Relaxed structures: amorphous La44Ta31Al25 oxide

A learned potential made each cell by melting and quenching, and DFT then relaxed it at 0 K.

A cell of the glass, with its volume free (Al9La16O65Ta11), relaxed in r2SCAN+rVV10:
101
Lattice="11.3294 0 0 0 11.3294 0 0 0 11.3294" pbc="T T T"
Al 9.235 0.621 0.025
O 2.781 4.216 0.124
Ta 10.186 6.673 0.065
La 3.848 10.609 0.126
O 8.428 2.152 0.244
O 5.072 6.209 0.176
O 6.172 0.177 0.344
O 3.011 8.003 0.514
O 1.526 10.343 0.862
La 0.585 4.058 0.991
O 9.758 5.026 0.951
Ta 1.226 8.322 1.028
Al 0.63 0.48 1.266
O 0.582 6.557 1.294
O 8.805 10.868 1.3
La 4.664 4.246 1.472
O 9.371 7.781 1.462
O 7.19 6.099 1.599
O 6.274 2.524 1.834
O 1.519 1.844 1.912
O 3.914 1.05 1.966
La 8.229 3.785 2.187
O 4.429 9.903 2.39
La 4.983 7.8 2.454
O 7.105 8.838 2.492
Al 8.117 7.337 2.648
O 11.188 11.196 2.703
La 5.975 0.264 2.82
O 10.419 3.174 2.967
O 1.185 8.551 2.955
O 1.249 4.708 3.189
Ta 2.875 1.548 3.411
O 3.58 3.382 3.366
O 3.686 6.072 3.604
Al 0.914 10.132 3.599
La 9.161 10.385 3.559
O 8.053 1.259 3.8
O 9.038 8.119 4.088
O 7.288 6.435 4.173
O 2.157 11.187 4.222
Ta 11.284 3.935 4.426
Ta 2.829 4.75 4.533
O 4.442 1.078 4.587
O 1.506 2.569 4.722
O 8.027 3.798 4.665
O 5.366 8.376 4.745
O 10.009 5.382 4.833
O 11.206 9.817 4.979
Ta 7.171 8.165 5.285
Ta 8.616 2.075 5.391
Al 8.208 5.43 5.403
La 10.992 7.521 5.366
O 7.511 9.986 5.39
O 1.243 5.168 5.682
La 3.984 10.122 5.732
O 10.41 2.841 5.843
O 4.04 4.319 5.911
O 9.43 0.436 6.061
La 0.51 0.641 6.137
O 8.714 7.138 6.346
O 3.38 7.815 6.659
O 7.362 2.059 6.768
La 4.794 2.026 6.903
O 7.195 5.148 6.892
O 2.843 0.881 7.101
O 6.447 7.766 7.059
O 1.847 9.907 7.071
O 5.461 11.117 7.135
La 4.841 5.99 7.399
O 0.678 7.29 7.684
La 7.697 10.996 7.75
Ta 2.234 8.274 8.057
La 0.18 4.835 8.232
Ta 7.969 6.971 8.249
O 9.376 5.632 8.33
O 0.538 0.502 8.517
Al 2.24 11.256 8.52
O 3.856 3.745 8.585
La 7.951 3.681 8.725
O 8.256 8.749 8.727
O 10.056 2.794 8.818
O 6.483 6.092 9.216
O 3.406 7.071 9.162
O 6.483 1.86 9.267
O 2.69 9.715 9.38
Al 11.25 1.749 9.546
O 2.965 1.004 9.83
O 1.151 3.018 9.78
O 8.598 11.184 9.938
Ta 3.098 2.931 10.049
O 0.038 5.615 10.278
O 8.394 6.808 10.509
Al 4.252 7.484 10.64
O 5.389 8.81 10.862
O 6.891 4.105 11.028
O 11.218 8.374 10.991
O 4.648 2.552 11.131
Al 6.834 5.887 11.096
O 10.961 1.11 11.234
Ta 6.518 1.972 11.161
La 7.746 9.299 11.233

A cell of the glass, with its volume free (Al9La16O65Ta11), relaxed in r2SCAN+rVV10:
101
Lattice="11.1645 0 0 0 11.1645 0 0 0 11.1645" pbc="T T T"
O 4.125 4.902 0.116
O 7.617 3.908 0.386
O 6.473 6.378 0.38
O 6.968 0.711 0.614
Ta 5.32 8.231 0.783
O 4.261 9.82 0.871
La 0.439 1.389 1.121
La 8.335 10.161 1.295
La 4.634 1.067 1.462
O 9.663 8.061 1.736
La 2.447 5.476 1.797
La 8.513 5.884 1.773
O 0.729 3.59 2.033
O 1.55 7.623 1.99
O 6.742 8.423 2.036
O 4.311 7.424 2.185
O 6 2.916 2.293
O 9.799 0.588 2.613
O 9.215 3.855 2.722
Ta 11.077 7.907 2.904
O 10.972 5.909 3
O 0.482 9.759 2.992
O 3.473 2.537 3.123
O 7.176 10.925 3.352
O 1.138 1.159 3.501
O 4.086 5.24 3.514
La 2.878 9.139 3.453
O 4.422 10.953 3.486
Ta 10.917 4.074 3.578
La 8.071 2.043 3.703
Al 11.016 0.029 3.837
Ta 5.057 3.625 3.756
La 5.886 6.922 4.033
O 8.293 6.782 4.069
Al 2.226 2.21 4.358
O 6.566 4.636 4.394
O 1.485 3.846 4.577
O 5.735 1.795 4.654
Ta 5.86 10.857 4.692
O 10.204 2.599 4.782
O 10.622 7.974 4.771
O 2.236 7.397 4.951
O 5.377 9.013 5.156
O 1.989 10.258 5.339
O 10.227 10.796 5.332
O 10.105 5.03 5.478
O 4.39 3.67 5.698
Ta 9.227 6.88 5.755
O 7.493 0.427 5.903
O 2.93 1.598 5.881
La 2.679 5.383 6.034
Al 4.706 1.918 6.119
O 4.798 6.661 6.294
O 8.56 8.77 6.33
O 4.785 0.098 6.37
O 7.978 3.146 6.514
Ta 9.959 3.36 6.597
Al 2.999 10.999 6.576
La 1.045 8.604 6.652
Ta 8.987 10.53 6.705
O 7.763 6.357 6.837
Al 4.777 8.38 6.781
La 6.175 4.652 7.027
O 10.527 7.002 7.232
O 9.469 1.432 7.291
O 0.492 2.93 7.272
O 3.356 9.262 7.368
Al 7.524 1.639 7.521
O 5.715 2.235 7.573
O 5.935 8.75 8.036
O 2.258 6.725 8.142
O 10.372 10.157 8.063
O 2.291 0.326 8.191
O 7.657 10.974 8.305
O 3.3 4.324 8.411
O 9.753 4.313 8.39
La 0.072 1.172 8.744
La 3.595 2.151 9.125
La 7.492 7.258 9.1
Al 6.317 10.117 9.057
O 5.283 5.735 9.164
O 7.855 2.198 9.301
O 7.378 4.798 9.271
La 11.123 6.422 9.398
Ta 3.306 5.933 9.529
O 0.94 8.758 9.547
O 5.299 0.281 9.62
Al 10.513 9.479 9.736
O 9.418 8.153 9.917
La 2.969 9.76 9.857
Ta 8.98 3.768 10.095
Al 6.59 1.448 10.263
O 4.019 7.629 10.415
O 10.424 2.59 10.541
O 6.616 9.118 10.539
O 5.403 2.746 10.555
O 1.78 5.656 10.643
Ta 5.982 4.674 10.72
O 10.493 10.849 10.814
O 9.662 5.372 10.914
O 2.554 1.083 11.048

A cell of the glass, with its volume free (Al9La16O65Ta11), relaxed in r2SCAN+rVV10:
101
Lattice="11.3127 0 0 0 11.3127 0 0 0 11.3127" pbc="T T T"
La 2.278 1.38 0.03
O 9.363 0.832 0.138
Al 2.694 8.895 0.231
La 2.519 5.103 0.463
O 1.842 7.488 0.82
O 0.553 0.28 1.02
O 6.345 6.728 1.043
O 7.752 9.927 1.137
O 6.635 0.947 1.327
O 6.94 3.661 1.416
Al 10.405 1.022 1.601
O 1.692 3.102 1.608
O 8.748 5.697 1.744
O 3.95 1.026 1.82
Ta 5.337 2.458 1.841
O 10.102 2.773 1.794
La 5.266 10.266 1.758
Al 6.976 5.363 1.938
O 2.878 9.461 1.94
O 4.271 4.007 2.015
O 0.289 5.309 2.021
O 9.271 8.082 2.351
Ta 2.104 7.807 2.768
O 9.474 0.093 2.929
Ta 0.358 3.457 2.86
Ta 10.17 6.247 2.929
O 3.059 6.265 2.876
Ta 8.546 9.648 3.089
O 0.317 7.622 3.229
O 0.228 1.574 3.41
O 6.765 9.261 3.523
La 2.267 11.287 3.587
O 5.719 2.472 3.73
O 6.665 5.308 3.696
O 10.088 4.429 3.838
O 4.607 10.745 3.889
La 7.959 3.125 4.269
La 4.267 4.832 4.307
Al 10.512 0.54 4.38
O 1.325 3.845 4.536
O 2.469 8.655 4.512
O 9.836 6.748 4.75
O 0.309 10.622 4.778
O 9.075 9.409 4.858
Al 5.59 9.783 5.002
O 2.786 1.479 5.079
La 7.484 7.036 5.24
O 5.251 7.996 5.161
O 9.568 1.524 5.474
O 6.723 10.951 5.696
La 4.945 1.273 5.872
Al 2.079 2.886 5.917
La 0.06 8.651 5.891
O 3.155 6.3 5.998
O 8.332 4.808 6.067
O 3.803 3.542 6.152
La 10.833 4.891 6.182
Ta 3.503 8.147 6.184
O 6.967 2.618 6.389
O 4.332 10.02 6.406
O 0.755 1.923 6.772
Al 10.32 1.798 7.055
O 6.074 5.798 7.209
O 7.379 8.226 7.2
O 1.572 4.158 7.323
O 2.109 8.781 7.309
La 8.324 10.417 7.266
Ta 7.117 4.193 7.49
O 10.865 6.731 7.583
O 10.443 9.595 7.636
O 10.366 3.383 7.882
O 4.493 7.791 7.978
Al 6.196 7.364 8.111
La 3.572 5.126 8.197
O 9.686 0.773 8.268
O 4.472 0.961 8.31
O 5.532 3.476 8.552
Ta 0.926 2.886 8.76
La 3.853 10.03 8.779
O 8.061 4.387 9.001
O 1.326 1.073 9.165
Ta 11.163 6.806 9.432
Ta 5.513 1.875 9.597
O 2.52 3.444 9.711
O 1.514 6.077 9.697
La 10.981 10.708 9.661
O 6.597 7.387 9.799
O 7.404 1.782 9.948
O 8.318 10.06 9.88
O 10.734 8.401 10.327
O 0.002 3.124 10.395
O 9.853 5.881 10.355
O 2.205 10.119 10.431
O 5.737 11.199 10.353
O 4.261 5.78 10.463
La 9.13 3.514 10.911
Ta 7.633 0.078 11.046
Al 5.302 7.055 10.968
O 4.662 2.455 11.115
La 8.466 7.826 11.208
O 4.392 8.582 11.162

A cell of the glass, with its volume free (Al9La16O65Ta11), relaxed in r2SCAN+rVV10:
101
Lattice="11.2622 0 0 0 11.2622 0 0 0 11.2622" pbc="T T T"
O 4.937 5.492 0.208
O 10.062 6.675 0.16
La 8.623 11.029 0.241
O 9.941 2.036 0.422
La 7.811 3.267 0.36
O 11.234 9.722 0.498
O 4.233 0.157 0.566
O 6.755 1.311 0.558
O 1.961 4.827 0.652
La 7.622 7.539 0.677
Ta 2.61 3.049 0.864
Al 0.183 5.656 0.945
O 6.505 9.827 0.951
Ta 4.601 9.635 1.19
O 1.697 1.536 1.545
O 1.06 7.146 1.594
O 4.999 7.821 1.889
O 2.473 9.67 1.861
La 3.452 6.1 2.111
Ta 0.521 8.931 2.213
O 10.929 4.564 2.297
O 8.717 0.516 2.586
La 10.799 1.757 2.565
O 3.401 3.515 2.587
O 6.877 3.47 2.627
La 6.326 0.871 2.742
O 7.985 6.299 2.794
O 10.125 8.365 2.934
O 4.737 10.265 3.134
O 0.322 10.765 3.099
Ta 7.146 4.888 3.803
O 7.826 8.996 3.791
O 5.408 5.805 3.881
Al 10.556 4.848 3.971
O 1.449 8.633 3.995
La 2.536 10.821 4.047
La 5.769 8.233 4.066
O 2.208 6.156 4.237
Al 3.459 2.881 4.258
O 4.885 1.906 4.447
O 8.96 4.214 4.425
Ta 9.036 7.545 4.455
O 2.029 1.858 4.611
O 10.539 1.427 4.838
O 10.564 6.401 4.763
La 9.183 10.756 4.841
O 0.517 4.01 5.014
O 7.068 0.625 5.15
O 7.65 6.452 5.322
O 3.444 4.09 5.515
Al 1.935 4.946 5.469
O 6.466 3.992 5.555
Ta 1.924 7.704 5.573
O 3.757 8.087 5.556
O 9.35 8.576 5.948
Ta 6.187 2.069 5.993
Ta 0.521 2.212 5.992
O 6.171 8.609 6.45
La 4.975 5.755 6.486
O 1.312 9.129 6.631
O 3.451 10.611 6.606
O 1.861 6.109 6.797
O 0.954 0.637 7.02
O 10.25 2.804 6.998
La 8.681 4.668 6.957
O 7.719 2.446 7.197
O 9.191 11.219 7.218
Ta 4.742 9.439 7.338
O 5.088 1.7 7.365
O 1.534 3.122 7.571
Al 1.941 10.538 7.664
O 6.799 5.768 7.934
Ta 9.128 1.498 8.165
O 3.885 8.045 8.232
La 7.723 8.096 8.246
O 9.584 6.43 8.629
Al 1.353 1.737 8.676
O 4.312 5.222 8.675
O 5.687 10.263 8.656
O 2.606 0.551 8.95
O 10.874 1.391 9.192
La 2.119 4.852 9.209
O 1.629 9.519 9.16
O 9.308 3.594 9.4
O 8.02 0.977 9.587
Al 2.813 8.241 9.596
La 5.395 1.266 9.758
Ta 5.863 5.408 9.848
La 10.916 8.206 9.836
O 6.309 3.529 9.857
O 1.707 6.948 9.901
O 6.355 7.353 9.969
Al 9.518 5.397 10.086
O 8.718 8.993 10.229
O 1.359 2.626 10.337
Al 10.76 2.863 10.341
O 11.053 4.625 10.701
O 7.841 5.453 10.773
O 3.903 2.769 10.914
O 3.665 8.951 10.914
La 1.98 11.048 11.136

A cell of the glass, with its volume free (Al9La15O66Ta12), relaxed in r2SCAN+rVV10:
102
Lattice="11.0329 0 0 0 11.0329 0 0 0 11.0329" pbc="T T T"
O 3.127 0.207 0.037
O 1.913 4.902 0.089
Ta 7.299 10.47 0.097
O 8.631 0.9 0.181
Ta 1.209 6.797 0.179
Ta 2.875 9.449 0.248
O 4.51 4.72 0.326
La 5.454 7.212 0.362
La 10.542 10.217 0.446
O 9.989 5.207 0.721
O 10.769 7.75 0.997
O 6.451 3.121 1.133
Ta 8.931 6.847 1.064
O 8.411 8.851 1.142
O 7.281 5.887 1.294
La 9.156 2.758 1.468
O 4.399 9.176 1.519
O 0.078 1.077 1.648
Ta 3.04 4.786 1.636
O 1.677 9.392 1.721
La 4.692 1.141 1.852
O 2.779 2.914 1.894
O 6.936 10.672 2.008
O 1.572 6.227 2.08
O 4.402 6.175 2.381
O 0.213 3.472 2.656
Ta 1.182 1.824 2.913
Al 7.984 9.446 2.904
O 9.277 7.272 3.031
O 2.637 0.619 3.126
La 6.533 4.456 3.222
O 6.633 8.286 3.154
Al 5.075 9.131 3.153
O 9.667 10.042 3.31
O 8.008 2.427 3.392
La 0.467 8.322 3.421
O 2.933 4.726 3.731
O 5.013 2.723 3.809
O 8.855 4.747 3.868
O 4.922 10.691 3.908
Al 3.904 6.409 4.073
La 0.602 4.964 4.272
O 0.181 1.141 4.501
Al 8.854 6.371 4.472
O 4.7 8.035 4.586
O 2.303 7.04 4.68
O 7.731 9.723 4.843
O 1.927 2.783 4.908
Al 8.725 3.143 4.905
O 4.958 5.221 4.938
Ta 3.805 3.431 5.148
Al 6.541 8.201 5.101
Ta 9.705 10.717 5.222
O 7.389 6.668 5.313
La 6.408 0.997 5.367
O 10.3 6.683 5.387
O 0.391 9.745 5.369
La 2.887 10.91 5.352
O 8.804 1.339 5.577
O 10.312 3.544 5.604
O 7.191 3.551 5.779
O 4.167 1.713 5.999
Al 0.468 2.346 5.999
Al 2.412 7.09 6.42
O 4.688 10.313 6.839
O 4.012 4.081 6.925
O 2.553 8.796 6.872
La 6.175 5.176 7.045
O 1.254 5.932 6.972
O 6.147 8.122 6.981
O 9.255 10.124 6.972
Al 10.584 6.369 7.115
O 10.962 1.12 7.165
O 1.341 3.177 7.408
O 3.852 6.746 7.429
O 6.758 0.906 7.699
Ta 4.391 8.673 7.67
O 2.336 0.466 7.921
O 9.372 5.334 7.914
O 10.34 7.87 7.9
La 0.522 9.732 7.95
La 8.814 1.186 8.44
La 8.131 8.301 8.435
La 4.603 1.01 8.731
La 2.634 4.751 8.724
Ta 1.24 1.803 8.763
O 5.623 3.178 9.111
O 4.05 9.189 9.42
O 10.752 3.255 9.531
O 6.176 5.827 9.537
O 2.733 2.569 9.591
O 0.428 6.07 9.601
O 0.153 0.481 9.657
Ta 9.825 4.886 9.725
O 8.769 10.09 9.673
O 8.193 3.881 10.155
O 8.807 6.81 10.196
O 1.278 8.834 10.232
O 6.562 8.916 10.222
Ta 6.258 4.129 10.52
O 5.86 0.552 10.724
O 3.055 7.28 11.031

A cell of the glass, with its volume free (Al9La16O65Ta11), relaxed in r2SCAN+rVV10:
101
Lattice="11.3763 0 0 0 11.3763 0 0 0 11.3763" pbc="T T T"
O 8.892 8.516 0.107
La 2.541 5.256 0.221
Al 2.827 10.486 0.415
O 1.71 0.517 0.459
La 10.606 6.901 0.518
O 4.54 8.331 0.59
O 7.067 10.555 0.685
O 4.342 11.36 0.714
O 9.799 11.007 1.018
O 5.691 4.023 1.189
La 6.252 6.464 1.184
O 1.525 7.234 1.159
La 8.218 1.362 1.421
O 8.611 5.668 1.413
Ta 8.552 9.422 1.771
La 3.342 1.924 1.946
O 2.37 9.737 1.928
O 10.341 3.148 1.987
O 3.856 6.205 2.008
O 1.989 3.961 2.065
Ta 2.925 7.872 2.346
O 6.012 1.632 2.408
O 7.172 8.319 2.414
O 10.196 8.653 2.461
La 0.275 10.906 2.589
O 11.056 5.462 2.691
La 5.513 10.419 2.769
Ta 9.258 4.704 2.851
O 8.012 3.216 3.007
O 8.03 10.88 3.046
Ta 6.047 3.501 3.084
O 1.143 1.702 3.159
Ta 0.509 3.468 3.18
O 6.175 5.502 3.344
O 4.221 3.286 3.542
O 4.396 8.476 3.524
O 3.503 0.415 3.847
O 2.077 7.25 3.904
La 3.449 5.257 4.307
O 9.015 5.829 4.35
La 11.063 7.417 4.406
O 0.648 9.737 4.548
O 10.456 3.281 4.637
O 1.378 4.406 4.694
O 10.158 0.396 4.804
O 5.777 10.508 4.992
O 6.256 3.74 5.159
Al 9.75 1.96 5.544
La 7.063 6.094 5.515
O 9.354 8.724 5.464
La 7.921 10.654 5.522
Ta 3.054 0.824 5.613
Al 0 10.89 5.683
O 8.053 1.741 5.827
La 4.476 8.84 5.854
O 1.219 0.771 5.987
O 3.238 2.553 6.179
O 4.382 6.321 6.31
Al 7.041 2.98 6.529
O 6.594 8.191 6.588
O 3.412 10.724 6.736
La 0.953 3.442 6.821
O 11.256 7.402 6.924
Al 10.052 8.679 7.056
O 10.474 2.054 7.151
O 7.853 4.479 7.208
O 10.963 10.193 7.244
O 10.53 4.926 7.796
O 1.804 5.722 7.847
O 6.491 2.223 8.013
O 7.015 10.616 7.968
Ta 3.632 6.058 8.07
O 3.522 8.151 8.223
Al 7.086 8.842 8.159
O 4.262 4.354 8.303
O 8.827 8.648 8.28
La 1.783 10.045 8.383
Al 7.235 0.802 8.746
Ta 11.372 6.435 8.687
Al 10.395 1.784 8.902
Ta 8.764 4.666 8.94
O 2.833 0.755 9.032
O 8.954 0.709 9.103
O 0.678 2.827 9.178
O 6.186 7.948 9.4
O 0.027 8.264 9.447
O 0.146 0.439 9.628
O 9.447 3.14 9.697
O 9.607 6.248 9.668
O 5.068 10.214 9.792
La 5.461 3.316 9.987
O 7.193 4.837 9.967
O 4.019 6.377 10.014
Ta 4.453 8.453 10.048
La 9.801 10.099 9.962
Ta 1.75 1.623 10.165
O 0.711 5.741 10.324
O 6.53 1.192 10.401
O 2.638 9.432 10.43
O 3.042 2.864 10.966
Al 5.764 11.142 11.056
